Relaxed structures: SrNi2P2

Films of SrNi2P2 with (100) faces were cut to different thicknesses. Each has the bulk's composition, and bare surfaces. The in-plane lattice was held at the bulk's, and all atoms relaxed.

The (100) surface of SrNi2P2 (I4/mmm), 3.9 Å film, relaxed in r2SCAN:
10
Lattice="11.1304 0 0 0 3.8859 0 0 0 14.9481" pbc="T T F"
P 2.362 1.943 6.05
P 8.769 1.943 6.05
Ni 2.934 0 6.745
Ni 8.196 0 6.745
Sr 0 0 6.892
Sr 5.565 1.943 8.056
Ni 2.631 1.943 8.203
Ni 8.499 1.943 8.203
P 3.203 0 8.898
P 7.927 0 8.898

The (100) surface of SrNi2P2 (I4/mmm), 3.9 Å film, relaxed in PBEsol:
10
Lattice="10.4965 0 0 0 3.8962 0 0 0 14.9481" pbc="T T F"
P 2.383 1.948 6.013
P 8.113 1.948 6.013
Ni 2.871 0 6.759
Ni 7.626 0 6.759
Sr 0 0 7.038
Sr 5.248 1.948 7.91
Ni 2.378 1.948 8.189
Ni 8.119 1.948 8.189
P 2.865 0 8.935
P 7.632 0 8.935

The (100) surface of SrNi2P2 (I4/mmm), 7.8 Å film, relaxed in r2SCAN:
20
Lattice="11.1304 0 0 0 3.8859 0 0 0 18.8443" pbc="T T F"
P 2.392 1.943 6.596
Sr 5.565 1.943 6.587
P 8.738 1.943 6.596
Ni 3.133 0 7.109
Ni 7.997 0 7.109
Sr 0 0 7.527
Ni 3.266 1.943 8.723
Ni 7.865 1.943 8.723
P 4.396 0 8.899
P 6.735 0 8.899
P 1.169 1.943 9.945
P 9.961 1.943 9.945
Ni 2.3 0 10.121
Ni 8.831 0 10.121
Sr 5.565 1.943 11.318
Ni 2.432 1.943 11.735
Ni 8.698 1.943 11.735
P 3.173 0 12.249
P 7.957 0 12.249
Sr 0 0 12.257

The (100) surface of SrNi2P2 (I4/mmm), 7.8 Å film, relaxed in PBEsol:
20
Lattice="10.4965 0 0 0 3.8962 0 0 0 18.8443" pbc="T T F"
P 2.169 1.948 6.474
Sr 5.248 1.948 6.457
P 8.328 1.948 6.474
Ni 2.925 0 6.976
Ni 7.572 0 6.976
Sr 0 0 7.691
Ni 2.953 1.948 8.617
Ni 7.543 1.948 8.617
P 4.1 0 8.797
P 6.397 0 8.797
P 1.149 1.948 10.048
P 9.348 1.948 10.048
Ni 2.295 0 10.227
Ni 8.202 0 10.227
Sr 5.248 1.948 11.153
Ni 2.324 1.948 11.869
Ni 8.173 1.948 11.869
Sr 0 0 12.387
P 3.08 0 12.37
P 7.417 0 12.37

The (100) surface of SrNi2P2 (I4/mmm), 11.7 Å film, relaxed in r2SCAN:
30
Lattice="11.1304 0 0 0 3.8859 0 0 0 22.7404" pbc="T T F"
Sr 5.565 1.943 6.381
P 2.255 1.943 6.474
P 8.875 1.943 6.474
Ni 3.094 0 6.874
Ni 8.036 0 6.874
Sr 0 0 7.866
Ni 3.188 1.943 8.532
Ni 7.942 1.943 8.532
P 4.327 0 8.657
P 6.803 0 8.657
P 1.799 1.943 10.245
P 9.331 1.943 10.245
Ni 2.914 0 10.419
Ni 8.216 0 10.419
Sr 5.565 1.943 10.844
Sr 0 0 11.896
Ni 2.651 1.943 12.322
Ni 8.479 1.943 12.322
P 3.766 0 12.495
P 7.364 0 12.495
P 1.238 1.943 14.084
P 9.892 1.943 14.084
Ni 2.377 0 14.209
Ni 8.753 0 14.209
Sr 5.565 1.943 14.875
Ni 2.471 1.943 15.866
Ni 8.659 1.943 15.866
P 3.31 0 16.266
P 7.821 0 16.266
Sr 0 0 16.359

The (100) surface of SrNi2P2 (I4/mmm), 11.7 Å film, relaxed in PBEsol:
30
Lattice="10.4965 0 0 0 3.8962 0 0 0 22.7404" pbc="T T F"
Sr 5.248 1.948 6.301
P 2.057 1.948 6.412
P 8.44 1.948 6.412
Ni 2.869 0 6.816
Ni 7.628 0 6.816
Sr 0 0 8.035
Ni 2.947 1.948 8.486
Ni 7.549 1.948 8.486
P 4.072 0 8.608
P 6.425 0 8.608
P 1.631 1.948 10.261
P 8.866 1.948 10.261
Ni 2.734 0 10.416
Ni 7.763 0 10.416
Sr 5.248 1.948 10.748
Sr 0 0 11.993
Ni 2.515 1.948 12.324
Ni 7.982 1.948 12.324
P 3.618 0 12.48
P 6.879 0 12.48
P 1.177 1.948 14.132
P 9.32 1.948 14.132
Ni 2.301 0 14.255
Ni 8.196 0 14.255
Sr 5.248 1.948 14.706
Ni 2.38 1.948 15.925
Ni 8.117 1.948 15.925
P 3.192 0 16.328
P 7.305 0 16.328
Sr 0 0 16.439

The (100) surface of SrNi2P2 (I4/mmm), 15.6 Å film, relaxed in r2SCAN:
40
Lattice="11.1304 0 0 0 3.8859 0 0 0 26.6366" pbc="T T F"
P 2.147 1.943 6.344
P 8.983 1.943 6.344
Sr 5.565 1.943 6.545
Ni 2.908 0 6.776
Ni 8.222 0 6.776
Sr 0 0 8.051
Ni 2.901 1.943 8.475
Ni 8.23 1.943 8.475
P 4.02 0 8.588
P 7.11 0 8.588
P 1.645 1.943 10.331
P 9.485 1.943 10.331
Ni 2.752 0 10.416
Ni 8.379 0 10.416
Sr 5.565 1.943 10.56
Sr 0 0 12.28
Ni 2.743 1.943 12.278
Ni 8.388 1.943 12.278
P 3.829 0 12.384
P 7.301 0 12.384
P 1.736 1.943 14.252
P 9.395 1.943 14.252
Ni 2.823 0 14.359
Ni 8.308 0 14.359
Sr 5.565 1.943 14.357
Sr 0 0 16.076
Ni 2.814 1.943 16.221
Ni 8.317 1.943 16.221
P 3.92 0 16.306
P 7.21 0 16.306
P 1.545 1.943 18.048
P 9.585 1.943 18.048
Ni 2.664 0 18.161
Ni 8.466 0 18.161
Sr 5.565 1.943 18.586
Ni 2.657 1.943 19.861
Ni 8.474 1.943 19.861
Sr 0 0 20.091
P 3.418 0 20.293
P 7.713 0 20.293

The (100) surface of SrNi2P2 (I4/mmm), 15.6 Å film, relaxed in PBEsol:
40
Lattice="10.4965 0 0 0 3.8962 0 0 0 26.6366" pbc="T T F"
Sr 5.248 1.948 6.326
P 2.037 1.948 6.407
P 8.46 1.948 6.407
Ni 2.83 0 6.814
Ni 7.667 0 6.814
Sr 0 0 8.096
Ni 2.885 1.948 8.502
Ni 7.612 1.948 8.502
P 4.052 0 8.573
P 6.445 0 8.573
P 1.563 1.948 10.293
P 8.933 1.948 10.293
Ni 2.686 0 10.388
Ni 7.81 0 10.388
Sr 5.248 1.948 10.626
Sr 0 0 12.221
Ni 2.602 1.948 12.254
Ni 7.895 1.948 12.254
P 3.671 0 12.42
P 6.825 0 12.42
P 1.577 1.948 14.216
P 8.92 1.948 14.216
Ni 2.647 0 14.382
Ni 7.85 0 14.382
Sr 5.248 1.948 14.415
Sr 0 0 16.011
Ni 2.562 1.948 16.249
Ni 7.935 1.948 16.249
P 3.685 0 16.343
P 6.811 0 16.343
Ni 2.363 0 18.135
Ni 8.133 0 18.135
P 1.197 1.948 18.064
P 9.3 1.948 18.064
Sr 5.248 1.948 18.54
Ni 2.418 1.948 19.822
Ni 8.078 1.948 19.822
P 3.212 0 20.229
P 7.285 0 20.229
Sr 0 0 20.311
